Relaxed crystal structures

CsAu (Pm-3m), relaxed in PBE0:
{"group": "Pm-3m", "cell": {"a": 4.373}, "sites": [["Cs", "1a", 0, 0, 0], ["Au", "1b", 0.5, 0.5, 0.5]]}

K4PtAu2 (I-42d), relaxed in r2SCAN:
{"group": "I-42d", "cell": {"a": 9.699, "c": 9.758}, "sites": [["Pt", "4a", 0, 0, 0], ["Au", "8d", 0.3864, 0.25, 0.125], ["K", "16e", 0.0714, 0.3193, 0.9619]]}

CsAu (P63/mmc), relaxed in r2SCAN:
{"group": "P6_3/mmc", "cell": {"a": 4.968, "c": 8.941}, "sites": [["Cs", "2a", 0, 0, 0], ["Au", "2c", "1/3", "2/3", 0.25]]}

Cs5PtAu3 (Cmcm), relaxed in r2SCAN:
{"group": "Cmcm", "cell": {"a": 17.539, "b": 10.601, "c": 8.182}, "sites": [["Cs", "4c", 0, 0.2674, 0.25], ["Cs", "8g", 0.1284, 0.8533, 0.25], ["Cs", "8e", 0.3527, 0, 0], ["Pt", "4c", 0, 0.5999, 0.25], ["Au", "8g", 0.3027, 0.6882, 0.25], ["Au", "4a", 0, 0, 0]]}

Cs5PtAu3 (Aea2), relaxed in r2SCAN:
{"group": "Aea2", "cell": {"a": 9.222, "b": 9.154, "c": 17.881}, "sites": [["Cs", "4a", 0, 0, 0], ["Cs", "8b", 0.8246, 0.3183, 0.1347], ["Cs", "8b", 0.8397, 0.3379, 0.8429], ["Pt", "4a", 0, 0, 0.191], ["Au", "4a", 0, 0, 0.7921], ["Au", "8b", 0.112, 0.3891, -0.0105]]}
